Relaxed structures: Pm-3m LaMg(100) on Cm InGa3N4(010) [wurtzite (11-20)]

4 cells of LaMg(100) on 1 of InGa3N4(010), with [011] along [001]; the film is strained by +1.3% and −4.9% in the plane and +2.8% along its normal. The learned potential PET-MAD placed the film on the substrate, for up to three pairs of terminations. DFT then relaxed up to 6 Å on each side of the interface, with the rest of the substrate held and the rest of the film rigid, and the same atoms of each slab alone.

The interface (42 Ga, 14 In, 12 La, 12 Mg and 56 N atoms), relaxed in r2SCAN+rVV10:
136
Lattice="5.6767 0 0 0.0513 10.6655 0 0 0 48" pbc="T T F"
N 0.993 0.773 7.15
In 2.765 5.261 7.302
N 0.87 6.091 7.308
N 2.895 3.227 7.362
N 2.797 8.745 7.491
Ga 1.182 2.551 7.604
Ga 2.637 10.587 7.573
Ga 1.158 7.874 7.655
In 5.63 0.019 8.825
Ga 3.817 2.658 8.941
Ga 5.699 5.362 8.891
N 3.924 6.105 8.853
N 3.65 0.702 8.967
N 0.016 3.348 8.953
Ga 3.828 8.039 8.962
N 5.69 8.57 9.02
N 1.018 0.766 10.534
Ga 2.792 0.013 10.607
Ga 0.97 2.702 10.62
N 2.871 3.216 10.598
In 2.882 5.346 10.551
N 0.857 5.998 10.574
Ga 0.977 7.957 10.63
N 2.851 8.668 10.614
In 0.002 0 12.213
N 3.672 0.67 12.213
Ga 3.78 2.625 12.213
N 5.662 3.346 12.213
Ga 5.674 5.354 12.213
N 3.914 6.117 12.213
Ga 3.816 8.043 12.213
N 0.043 8.541 12.213
Ga 2.81 0.021 13.845
N 1.05 0.784 13.845
Ga 0.952 2.711 13.845
N 2.856 3.208 13.845
In 2.866 5.333 13.845
N 0.859 6.002 13.845
Ga 0.968 7.957 13.845
N 2.85 8.679 13.845
In 0.002 0 15.476
N 3.672 0.67 15.476
Ga 3.78 2.625 15.476
N 5.662 3.346 15.476
Ga 5.674 5.354 15.476
N 3.914 6.117 15.476
Ga 3.816 8.043 15.476
N 0.043 8.541 15.476
Ga 2.81 0.021 17.108
N 1.05 0.784 17.108
Ga 0.952 2.711 17.108
N 2.856 3.208 17.108
In 2.866 5.333 17.108
N 0.859 6.002 17.108
Ga 0.968 7.957 17.108
N 2.85 8.679 17.108
In 0.002 0 18.74
N 3.672 0.67 18.74
Ga 3.78 2.625 18.74
N 5.662 3.346 18.74
Ga 5.674 5.354 18.74
N 3.914 6.117 18.74
Ga 3.816 8.043 18.74
N 0.043 8.541 18.74
Ga 2.81 0.021 20.372
N 1.05 0.784 20.372
Ga 0.952 2.711 20.372
N 2.856 3.208 20.372
In 2.866 5.333 20.372
N 0.859 6.002 20.372
Ga 0.968 7.957 20.372
N 2.85 8.679 20.372
In 0.002 0 22.003
N 3.672 0.67 22.003
Ga 3.78 2.625 22.003
N 5.662 3.346 22.003
Ga 5.674 5.354 22.003
N 3.914 6.117 22.003
Ga 3.816 8.043 22.003
N 0.043 8.541 22.003
Ga 2.81 0.021 23.635
N 1.05 0.784 23.635
Ga 0.952 2.711 23.635
N 2.856 3.208 23.635
In 2.866 5.333 23.635
N 0.859 6.002 23.635
Ga 0.968 7.957 23.635
N 2.85 8.679 23.635
N 3.683 0.681 25.246
N 5.656 3.345 25.236
Ga 3.822 8.04 25.247
N 5.709 8.559 25.227
In 0.018 0.017 25.314
Ga 3.782 2.632 25.251
Ga 5.678 5.351 25.26
N 3.915 6.11 25.292
Ga 0.952 7.992 26.845
N 2.829 8.694 26.85
Ga 2.851 0.034 26.875
Ga 0.938 2.713 26.851
N 2.823 3.24 26.855
N 0.89 6.035 26.867
N 1.074 0.783 26.969
In 2.902 5.362 26.969
N 5.595 3.388 28.378
N 5.675 8.614 28.405
N 3.768 0.695 28.451
Ga 3.696 2.669 28.504
Ga 0.131 5.376 28.532
Ga 3.735 8.132 28.517
N 3.983 6.166 28.61
In 0.207 0.108 28.779
La 0.474 8.052 30.528
La 3.198 0.231 30.593
La 0.473 2.992 30.567
La 3.265 5.55 30.61
Mg 0.312 0.15 32.669
Mg 3.377 8.19 32.739
Mg 3.374 2.825 32.756
Mg 0.341 5.487 32.837
La 3.212 0.161 34.722
La 0.467 2.778 34.706
La 3.245 5.49 34.719
La 0.479 8.186 34.704
Mg 0.411 0.154 36.717
Mg 3.263 2.82 36.717
Mg 0.437 5.487 36.717
Mg 3.288 8.153 36.717
La 3.25 0.151 38.764
La 0.425 2.818 38.764
La 3.276 5.484 38.764
La 0.45 8.15 38.764
Mg 0.417 0.15 40.817
Mg 3.268 2.816 40.817
Mg 0.443 5.483 40.817
Mg 3.294 8.149 40.817

The strained slab of Pm-3m LaMg(100) alone (12 La and 12 Mg atoms), relaxed in r2SCAN+rVV10:
24
Lattice="5.6767 0 0 0.0513 10.6655 0 0 0 24" pbc="T T F"
La 3.237 0.157 7.021
La 0.412 2.824 7.021
La 3.263 5.49 7.021
La 0.438 8.156 7.021
Mg 0.399 0.157 8.93
Mg 3.25 2.823 8.93
Mg 0.425 5.49 8.93
Mg 3.276 8.156 8.93
La 3.237 0.157 10.906
La 0.412 2.823 10.906
La 3.263 5.49 10.906
La 0.437 8.156 10.906
Mg 0.399 0.158 12.925
Mg 3.25 2.825 12.925
Mg 0.424 5.491 12.925
Mg 3.275 8.157 12.925
La 3.237 0.155 14.972
La 0.412 2.822 14.972
La 3.263 5.488 14.972
La 0.437 8.155 14.972
Mg 0.404 0.154 17.026
Mg 3.255 2.82 17.026
Mg 0.43 5.487 17.026
Mg 3.281 8.153 17.026

The interface (42 Ga, 14 In, 12 La, 12 Mg and 56 N atoms), relaxed in r2SCAN+rVV10:
136
Lattice="5.6767 0 0 0.0513 10.6655 0 0 0 46.08" pbc="T T F"
N 0.993 0.773 6.591
In 2.765 5.261 6.744
N 0.87 6.091 6.749
N 2.895 3.227 6.803
N 2.797 8.745 6.933
Ga 1.182 2.551 7.046
Ga 2.637 10.587 7.015
Ga 1.158 7.874 7.096
In 5.63 0.019 8.266
Ga 5.699 5.362 8.332
N 3.924 6.105 8.294
N 3.65 0.702 8.408
Ga 3.817 2.658 8.383
N 0.016 3.348 8.395
Ga 3.828 8.039 8.403
N 5.69 8.57 8.461
Ga 2.792 0.013 10.049
N 1.018 0.766 9.975
N 2.871 3.216 10.039
In 2.882 5.346 9.993
N 0.857 5.998 10.016
Ga 0.97 2.702 10.062
Ga 0.977 7.957 10.072
N 2.851 8.668 10.056
In 0.002 0 11.654
N 3.672 0.67 11.654
Ga 3.78 2.625 11.654
N 5.662 3.346 11.654
Ga 5.674 5.354 11.654
N 3.914 6.117 11.654
Ga 3.816 8.043 11.654
N 0.043 8.541 11.654
Ga 2.81 0.021 13.286
N 1.05 0.784 13.286
Ga 0.952 2.711 13.286
N 2.856 3.208 13.286
In 2.866 5.333 13.286
N 0.859 6.002 13.286
Ga 0.968 7.957 13.286
N 2.85 8.679 13.286
In 0.002 0 14.918
N 3.672 0.67 14.918
Ga 3.78 2.625 14.918
N 5.662 3.346 14.918
Ga 5.674 5.354 14.918
N 3.914 6.117 14.918
Ga 3.816 8.043 14.918
N 0.043 8.541 14.918
Ga 2.81 0.021 16.55
N 1.05 0.784 16.55
Ga 0.952 2.711 16.55
N 2.856 3.208 16.55
In 2.866 5.333 16.55
N 0.859 6.002 16.55
Ga 0.968 7.957 16.55
N 2.85 8.679 16.55
In 0.002 0 18.181
N 3.672 0.67 18.181
Ga 3.78 2.625 18.181
N 5.662 3.346 18.181
Ga 5.674 5.354 18.181
N 3.914 6.117 18.181
Ga 3.816 8.043 18.181
N 0.043 8.541 18.181
Ga 2.81 0.021 19.813
N 1.05 0.784 19.813
Ga 0.952 2.711 19.813
N 2.856 3.208 19.813
In 2.866 5.333 19.813
N 0.859 6.002 19.813
Ga 0.968 7.957 19.813
N 2.85 8.679 19.813
In 0.002 0 21.445
N 3.672 0.67 21.445
Ga 3.78 2.625 21.445
N 5.662 3.346 21.445
Ga 5.674 5.354 21.445
N 3.914 6.117 21.445
Ga 3.816 8.043 21.445
N 0.043 8.541 21.445
Ga 2.81 0.021 23.077
N 1.05 0.784 23.077
Ga 0.952 2.711 23.077
N 2.856 3.208 23.077
In 2.866 5.333 23.077
N 0.859 6.002 23.077
Ga 0.968 7.957 23.077
N 2.85 8.679 23.077
N 3.685 0.68 24.682
Ga 3.782 2.631 24.682
N 5.654 3.343 24.669
Ga 5.683 5.349 24.709
N 3.92 6.114 24.735
Ga 3.828 8.045 24.682
N 5.713 8.564 24.66
In 0.026 0.025 24.776
Ga 2.853 0.035 26.317
Ga 0.942 2.701 26.276
N 2.819 3.251 26.283
N 0.88 6.031 26.333
Ga 0.956 7.993 26.273
N 2.841 8.68 26.304
N 1.075 0.773 26.446
In 2.902 5.376 26.412
Ga 3.806 2.627 27.844
N 5.595 3.393 27.801
N 5.683 8.619 27.825
N 3.796 0.722 27.858
Ga 3.865 8.047 27.892
Ga 0.058 5.339 27.984
N 3.96 6.126 28.131
In 0.146 0.063 28.269
Mg 0.955 2.756 29.424
Mg 1.02 7.906 29.396
Mg 2.892 5.21 29.54
Mg 2.998 10.599 29.483
La 3.449 7.987 31.702
La 3.394 2.671 31.797
La 0.503 5.338 31.762
La 0.562 10.661 31.767
Mg 0.561 2.655 33.746
Mg 3.341 5.332 33.731
Mg 0.602 7.975 33.735
Mg 3.396 10.63 33.733
La 3.377 2.651 35.715
La 0.552 5.318 35.715
La 3.403 7.984 35.715
La 0.577 10.651 35.715
Mg 0.542 2.65 37.742
Mg 3.393 5.316 37.742
Mg 0.567 7.982 37.742
Mg 3.418 10.649 37.742
La 3.38 2.646 39.654
La 0.554 5.313 39.654
La 3.406 7.979 39.654
La 0.58 10.645 39.654

The strained slab of Pm-3m LaMg(100) alone (12 La and 12 Mg atoms), relaxed in r2SCAN+rVV10:
24
Lattice="5.6767 0 0 0.0513 10.6655 0 0 0 24" pbc="T T F"
Mg 0.531 2.569 6.905
Mg 3.363 5.231 6.905
Mg 0.558 7.895 6.906
Mg 3.395 10.562 6.905
La 3.365 2.565 9.051
La 0.532 5.233 9.052
La 3.391 7.896 9.052
La 0.559 10.566 9.051
Mg 0.53 2.566 11.088
Mg 3.364 5.232 11.089
Mg 0.556 7.9 11.088
Mg 3.392 10.565 11.087
La 3.358 2.567 13.091
La 0.533 5.234 13.091
La 3.384 7.9 13.091
La 0.559 10.566 13.091
Mg 0.523 2.565 15.119
Mg 3.374 5.232 15.119
Mg 0.549 7.898 15.119
Mg 3.4 10.564 15.119
La 3.361 2.562 17.03
La 0.536 5.228 17.03
La 3.387 7.895 17.03
La 0.561 10.561 17.03
